Relaxed structures from a DFT study of CHC adsorbed on Co/Si-terminated CoSi(100) precovered with 9.4 SiCl per nm²

They can include metastable forms and reference structures, such as a clean host or a free molecule. Learned potentials proposed many of the starting structures, and made any amorphous part.

A slab (Cl11Co48Si59), relaxed in rev-vdW-DF2 with the first 48 atoms held:
118
Lattice="12.4992 0 0 -3.1248 9.3744 0 0 0 25" pbc="T T F"
Co 0 2.219 6
Co 6.25 2.219 6
Co 3.125 5.344 6
Co 9.374 5.344 6
Co 0 8.469 6
Co 6.25 8.469 6
Si 0.983 0 6.055
Si 7.232 0 6.055
Si 4.107 3.125 6.055
Si 10.357 3.125 6.055
Si 0.983 6.25 6.055
Si 7.232 6.25 6.055
Si 4.687 0.58 6.874
Si 10.937 0.58 6.874
Co 2.468 1.562 6.929
Co 8.718 1.562 6.929
Si 1.562 3.704 6.874
Si 7.812 3.704 6.874
Co -0.657 4.687 6.929
Co 5.593 4.687 6.929
Si -1.562 6.829 6.874
Si 4.687 6.829 6.874
Co 2.468 7.812 6.929
Co 8.718 7.812 6.929
Co 4.687 2.468 8.21
Co 10.937 2.468 8.21
Co 1.562 5.593 8.21
Co 7.812 5.593 8.21
Co -1.562 8.718 8.21
Co 4.687 8.718 8.21
Si 0.58 1.562 8.264
Si 6.829 1.562 8.264
Si 3.704 4.687 8.264
Si 9.954 4.687 8.264
Si 0.58 7.812 8.264
Si 6.829 7.812 8.264
Co 5.344 0 9.139
Co 11.594 0 9.139
Si 3.125 0.983 9.084
Si 9.374 0.983 9.084
Co 2.219 3.125 9.139
Co 8.469 3.125 9.139
Si 0 4.107 9.084
Si 6.25 4.107 9.084
Co -0.906 6.25 9.139
Co 5.344 6.25 9.139
Si 3.125 7.232 9.084
Si 9.374 7.232 9.084
Co 0.009 2.227 10.427
Co 6.271 2.204 10.42
Co 3.119 5.332 10.438
Co 9.382 5.341 10.421
Co 0.023 8.468 10.424
Co 6.262 8.473 10.419
Si 0.992 0.02 10.46
Si 4.112 3.107 10.475
Si 10.368 3.145 10.486
Si 0.991 6.254 10.504
Si 7.235 6.261 10.469
Si 4.108 9.373 10.489
Si 4.685 0.556 11.302
Si 10.96 0.605 11.283
Si 1.557 3.709 11.309
Si 7.83 3.68 11.283
Co -0.648 4.734 11.348
Co 5.634 4.659 11.314
Si -1.578 6.837 11.281
Si 4.686 6.777 11.321
Co 8.694 7.838 11.331
Co 2.449 1.575 11.363
Co 8.725 1.577 11.355
Co 2.48 7.787 11.383
Co 4.704 2.425 12.579
Co 10.955 2.498 12.627
Co 7.844 5.551 12.587
Co -1.512 8.696 12.559
Co 4.694 8.654 12.577
Si 3.772 4.579 12.722
Co 1.612 5.538 12.732
Si 0.574 1.543 12.786
Si 9.957 4.66 12.774
Si 0.643 7.75 12.829
Si 6.82 7.796 12.774
Si 6.863 1.498 12.857
Si 9.42 0.787 13.377
Si 6.32 3.892 13.441
Si -0.049 4.068 13.484
Co 5.471 6.045 13.535
Si 9.341 7.199 13.456
Co 2.232 9.321 13.516
Si 3.163 0.934 13.56
Co 8.515 3.027 13.638
Co 2.134 3.08 13.631
Co -1.014 6.27 13.619
Co 8.479 9.334 13.564
Si 3.149 7.249 13.671
Si -1.065 8.191 14.827
Si 2.251 4.961 14.909
Si 7.199 6.133 14.904
Si 9.739 1.989 15.369
Si 4.306 5.825 15.368
Si 8.581 4.395 15.498
Si 0.267 0.157 15.574
Si 5.375 0.501 15.568
Si 1.302 2.279 15.579
Si -1.708 5.319 15.574
Si -0.87 3.166 16.239
Cl 5.503 2.446 16.275
Cl 7.266 7.43 16.497
Cl 1.177 5.511 16.621
Cl 8.669 0.784 16.721
Cl -1.787 6.468 17.346
Cl 1.933 8.815 17.297
Cl 2.413 2.367 17.351
Cl 4.507 6.12 17.398
Cl 8.148 3.995 17.517
Cl 12.341 0.075 17.618
Cl -0.983 3.224 18.31
